Relaxed structures: C2/m Hf2Te(001) on Fm-3m Cu(110)

2 cells of Hf2Te(001) on 6 of Cu(110), with [010] along [001]; the film is strained by −0.1% and −4.4% in the plane and +2.0% along its normal. The learned potential PET-MAD placed the film on the substrate, for up to three pairs of terminations. DFT then relaxed up to 6 Å on each side of the interface, with the rest of the substrate held and the rest of the film rigid, and the same atoms of each slab alone.

The interface (60 Cu, 32 Hf and 16 Te atoms), relaxed in r2SCAN+rVV10:
108
Lattice="0 3.5694 0 -15.1436 0 0 0 0 44.8" pbc="T T F"
Cu -13.878 1.783 6.859
Cu -11.354 1.783 6.859
Cu -8.83 1.783 6.859
Cu -6.306 1.783 6.859
Cu -3.782 1.783 6.859
Cu -1.258 1.783 6.859
Cu -15.14 3.568 7.994
Cu -12.616 3.568 7.994
Cu -10.092 3.568 7.994
Cu -7.568 3.568 7.994
Cu -5.044 3.568 7.994
Cu -2.52 3.568 7.994
Cu -13.877 1.785 9.291
Cu -11.353 1.785 9.291
Cu -8.829 1.785 9.291
Cu -6.305 1.785 9.291
Cu -3.781 1.785 9.291
Cu -1.257 1.785 9.291
Cu -12.618 0 10.526
Cu -10.094 0 10.526
Cu -7.57 0 10.526
Cu -5.046 0 10.526
Cu -2.523 0 10.526
Cu 0.001 0 10.526
Cu -13.882 1.785 11.765
Cu -11.358 1.785 11.765
Cu -8.834 1.785 11.765
Cu -6.31 1.785 11.765
Cu -3.786 1.785 11.765
Cu -1.262 1.785 11.765
Cu -12.618 0.004 13.023
Cu -2.523 0.012 13.035
Cu -0.007 0.013 13.015
Cu -10.094 3.557 13.035
Cu -7.578 3.556 13.015
Cu -5.046 3.565 13.023
Cu -13.883 1.804 14.249
Cu -6.311 1.764 14.249
Cu -8.845 1.74 14.3
Cu -11.354 1.776 14.275
Cu -3.782 1.793 14.275
Cu -1.273 1.829 14.3
Cu -12.615 0.017 15.51
Cu -0.009 0.074 15.494
Cu -7.582 3.495 15.495
Cu -5.043 3.551 15.51
Cu -2.529 0.065 15.561
Cu -10.101 3.503 15.561
Cu -6.315 1.676 16.732
Cu -13.886 1.892 16.732
Cu -11.352 1.731 16.805
Cu -3.78 1.837 16.805
Cu -8.857 1.617 16.878
Cu -1.284 1.951 16.878
Cu -12.603 0.029 17.948
Cu -0.001 0.212 17.923
Cu -7.573 3.357 17.924
Cu -5.031 3.539 17.948
Cu -2.53 0.185 18.101
Cu -10.103 3.382 18.101
Hf -8.59 1.13 19.954
Hf -1.016 2.436 19.954
Te -13.857 0.753 20.144
Te -6.284 2.799 20.14
Te -3.102 0.747 20.791
Te -10.674 2.834 20.796
Hf -5.67 0.928 22.308
Hf -13.246 2.601 22.309
Hf -0.59 0.797 22.621
Hf -8.16 2.771 22.617
Hf -10.589 0.99 23.11
Hf -3.017 2.61 23.108
Hf -13.183 0.844 24.684
Hf -5.611 2.629 24.684
Hf -8.084 0.882 25.134
Hf -0.512 2.666 25.134
Hf -3.002 0.933 25.541
Hf -10.574 2.718 25.541
Te -5.566 0.873 26.992
Te -13.138 2.658 26.992
Te -9.906 0.887 27.711
Te -2.334 2.672 27.711
Hf -0.085 0.88 27.769
Hf -7.657 2.665 27.769
Hf -8.599 0.92 30.297
Hf -1.028 2.705 30.297
Te -13.921 0.915 30.352
Te -6.35 2.7 30.352
Te -3.121 0.926 31.074
Te -10.693 2.711 31.074
Hf -5.689 0.872 32.526
Hf -13.261 2.656 32.526
Hf -0.604 0.93 32.932
Hf -8.176 2.715 32.932
Hf -10.65 0.962 33.381
Hf -3.078 2.747 33.381
Hf -13.215 0.901 34.937
Hf -5.643 2.686 34.937
Hf -8.127 0.92 35.359
Hf -0.555 2.704 35.359
Hf -3.034 0.93 35.781
Hf -10.606 2.715 35.781
Te -5.562 0.907 37.309
Te -13.134 2.691 37.309
Hf -0.165 0.912 37.667
Hf -7.736 2.697 37.667
Te -9.909 0.917 38.044
Te -2.337 2.701 38.044

The strained slab of C2/m Hf2Te(001) alone (32 Hf and 16 Te atoms), relaxed in r2SCAN+rVV10:
48
Lattice="0 3.5694 0 -15.1436 0 0 0 0 32" pbc="T T F"
Te -14.023 0.89 6.974
Te -6.451 2.675 6.974
Hf -8.651 0.895 7.291
Hf -1.079 2.68 7.291
Te -3.246 0.902 7.741
Te -10.818 2.687 7.741
Hf -5.794 0.876 9.241
Hf -13.366 2.66 9.241
Hf -0.706 0.894 9.625
Hf -8.277 2.679 9.625
Hf -10.704 0.912 10.078
Hf -3.132 2.696 10.078
Hf -13.244 0.848 11.653
Hf -5.673 2.632 11.653
Hf -8.145 0.885 12.104
Hf -0.574 2.67 12.104
Hf -3.063 0.937 12.511
Hf -10.635 2.721 12.511
Te -5.627 0.877 13.962
Te -13.199 2.661 13.962
Te -9.967 0.891 14.681
Hf -0.146 0.884 14.739
Hf -7.718 2.669 14.739
Te -2.395 2.676 14.681
Te -13.983 0.919 17.321
Hf -8.661 0.924 17.267
Te -6.411 2.704 17.321
Hf -1.089 2.709 17.267
Te -3.182 0.93 18.044
Te -10.754 2.714 18.044
Hf -5.75 0.875 19.496
Hf -13.322 2.66 19.496
Hf -0.665 0.934 19.901
Hf -8.237 2.719 19.901
Hf -10.711 0.966 20.351
Hf -3.139 2.751 20.351
Hf -13.276 0.905 21.907
Hf -5.704 2.69 21.907
Hf -8.188 0.923 22.329
Hf -0.616 2.708 22.329
Hf -3.095 0.934 22.751
Hf -10.667 2.718 22.751
Te -5.624 0.91 24.278
Te -13.195 2.695 24.278
Hf -0.226 0.916 24.637
Hf -7.798 2.701 24.637
Te -9.97 0.92 25.014
Te -2.398 2.705 25.014
